Relaxed structures: V2SnO6

Films of V2SnO6 with (11-20) faces were cut to different thicknesses. Each has the bulk's composition, and bare surfaces. Indices refer to the conventional cell of the ordered crystal (P-31m). The in-plane lattice was held at the bulk's, and all atoms relaxed.

The (11-20) surface of V2SnO6 (P-31m), 4.9 Å film, spin-polarized, relaxed in r2SCAN:
18
Lattice="4.5191 0 0 0 8.4613 0 0 0 17.1315" pbc="T T F"
O 2.014 2.685 6.334
O 2.014 5.776 6.334
O 1.451 0 6.485
Sn 0.557 4.231 6.929
V 2.154 1.374 7.388
V 2.154 7.087 7.388
O 3.322 0 8.05
O 3.408 2.575 8.483
O 3.408 5.886 8.483
O 1.111 1.655 8.648
O 1.111 6.806 8.648
O 1.197 4.231 9.082
V 2.365 2.856 9.744
V 2.365 5.605 9.744
Sn 3.962 0 10.202
O 3.068 4.231 10.646
O 2.505 1.545 10.798
O 2.505 6.916 10.798

The (11-20) surface of V2SnO6 (P-31m), 4.9 Å film, spin-polarized, relaxed in PBEsol:
18
Lattice="4.5582 0 0 0 8.4203 0 0 0 17.1315" pbc="T T F"
O 1.961 2.671 6.336
O 1.961 5.749 6.336
O 1.384 0 6.53
Sn 0.489 4.21 7.033
V 2.133 1.373 7.395
V 2.133 7.047 7.395
O 3.339 0 7.979
O 3.435 2.547 8.431
O 3.435 5.873 8.431
O 1.124 1.663 8.7
O 1.124 6.757 8.7
O 1.219 4.21 9.153
V 2.426 2.837 9.737
V 2.426 5.583 9.737
Sn 4.069 0 10.098
O 3.174 4.21 10.601
O 2.597 1.539 10.796
O 2.597 6.881 10.796

The (11-20) surface of V2SnO6 (P-31m), 7.3 Å film, spin-polarized, relaxed in r2SCAN:
27
Lattice="4.5191 0 0 0 8.4613 0 0 0 19.5651" pbc="T T F"
O 1.581 2.608 6.437
O 1.581 5.853 6.437
O 1.76 0 6.478
Sn 0.032 4.231 7.017
V 2.169 1.445 7.459
V 2.169 7.016 7.459
O 3.464 0 8.075
O 3.328 2.655 8.336
O 3.328 5.807 8.336
O 1.176 1.455 8.869
O 1.155 4.231 8.892
O 1.176 7.006 8.869
Sn 0 0 9.783
V 2.26 3.04 9.783
V 2.26 5.421 9.783
O 3.344 1.455 10.696
O 3.364 4.231 10.673
O 3.344 7.006 10.696
O 1.191 2.655 11.229
O 1.191 5.807 11.229
O 1.055 0 11.49
V 2.35 1.445 12.106
V 2.35 7.016 12.106
Sn 4.487 4.231 12.548
O 2.759 0 13.087
O 2.938 2.608 13.128
O 2.938 5.853 13.128

The (11-20) surface of V2SnO6 (P-31m), 7.3 Å film, spin-polarized, relaxed in PBEsol:
27
Lattice="4.5582 0 0 0 8.4203 0 0 0 19.5651" pbc="T T F"
O 1.611 2.606 6.431
O 1.611 5.814 6.431
O 1.805 0 6.472
Sn 0.042 4.21 7.034
V 2.194 1.443 7.464
V 2.194 6.978 7.464
O 3.494 0 8.072
O 3.354 2.639 8.339
O 3.354 5.781 8.339
O 1.184 1.458 8.864
O 1.172 4.21 8.907
O 1.184 6.962 8.864
Sn 0 0 9.783
V 2.279 3.018 9.783
V 2.279 5.402 9.783
O 3.374 1.458 10.701
O 3.386 4.21 10.658
O 3.374 6.962 10.701
O 1.204 2.639 11.226
O 1.204 5.781 11.226
O 1.064 0 11.493
V 2.364 1.443 12.101
V 2.364 6.978 12.101
Sn 4.516 4.21 12.531
O 2.753 0 13.093
O 2.948 2.606 13.134
O 2.948 5.814 13.134

The (11-20) surface of V2SnO6 (P-31m), 9.7 Å film, spin-polarized, relaxed in r2SCAN:
36
Lattice="4.5191 0 0 0 8.4613 0 0 0 21.9987" pbc="T T F"
O 1.565 2.629 6.438
O 1.565 5.832 6.438
O 1.626 0 6.48
Sn 0.124 4.231 7.081
V 2.128 1.427 7.439
V 2.128 7.034 7.439
O 3.434 0 7.98
O 3.391 2.582 8.255
O 3.391 5.879 8.255
O 1.169 1.44 8.903
O 1.169 7.021 8.903
O 1.299 4.231 8.975
V 2.386 2.883 9.737
V 2.386 5.578 9.737
Sn 4.392 0 9.767
O 3.427 4.231 10.529
O 3.266 1.453 10.655
O 3.266 7.008 10.655
O 1.253 2.778 11.343
O 1.253 5.684 11.343
O 1.092 0 11.469
Sn 0.127 4.231 12.231
V 2.133 1.347 12.261
V 2.133 7.114 12.261
O 3.22 0 13.024
O 3.35 2.791 13.096
O 3.35 5.67 13.096
O 1.128 1.648 13.744
O 1.128 6.813 13.744
O 1.085 4.231 14.019
V 2.391 2.804 14.56
V 2.391 5.658 14.56
Sn 4.395 0 14.918
O 2.893 4.231 15.519
O 2.954 1.601 15.56
O 2.954 6.86 15.56

The (11-20) surface of V2SnO6 (P-31m), 9.7 Å film, spin-polarized, relaxed in PBEsol:
36
Lattice="4.5582 0 0 0 8.4203 0 0 0 21.9987" pbc="T T F"
O 1.622 2.636 6.432
O 1.622 5.784 6.432
O 1.527 0 6.557
Sn 0.147 4.21 7.075
V 2.129 1.422 7.455
V 2.129 6.999 7.455
O 3.44 0 7.95
O 3.411 2.581 8.297
O 3.411 5.839 8.297
O 1.162 1.463 8.921
O 1.162 6.957 8.921
O 1.308 4.21 8.984
V 2.408 2.886 9.738
V 2.408 5.534 9.738
Sn 4.414 0 9.753
O 3.451 4.21 10.546
O 3.275 1.448 10.666
O 3.275 6.972 10.666
O 1.284 2.762 11.333
O 1.284 5.658 11.333
O 1.107 0 11.452
Sn 0.144 4.21 12.246
V 2.15 1.324 12.261
V 2.15 7.096 12.261
O 3.25 0 13.015
O 3.396 2.747 13.077
O 3.396 5.673 13.077
O 1.147 1.629 13.701
O 1.147 6.792 13.701
O 1.118 4.21 14.049
V 2.429 2.789 14.544
V 2.429 5.632 14.544
Sn 4.411 0 14.924
O 3.031 4.21 15.441
O 2.936 1.574 15.566
O 2.936 6.846 15.566
